Relaxed point defects in Os2BeV (Fm-3m)

Each is one defect in a periodic cell, named by the atoms that it adds and removes. Nearby atoms may have rearranged, and its site needn't be the most stable one. Unless it was free, the lattice is the bulk crystal's, which may come from another functional.

One interstitial H atom (Be4HOs8V4), relaxed in r2SCAN with the lattice free:
17
Lattice="-0.0081 0 -5.8706 5.8484 0 0.0081 0 -5.8567 0" pbc="T T T"
Be 2.882 -2.932 -5.862
V 2.857 -0.003 -5.767
Os 1.409 -4.381 -4.402
Os 4.364 -4.389 -4.403
Os 1.409 -1.482 -4.402
Os 4.364 -1.475 -4.403
Be 2.83 -0.003 -3.108
V 2.886 -2.932 -2.946
Be 5.822 -2.932 -2.908
V 5.832 -0.003 -2.933
H 3.473 -0.003 -1.626
Os 1.44 -4.404 -1.462
Os 4.364 -4.356 -1.461
Os 1.44 -1.46 -1.462
Os 4.364 -1.507 -1.461
V 5.839 -2.932 -0.006
Be 5.825 -0.003 0.001
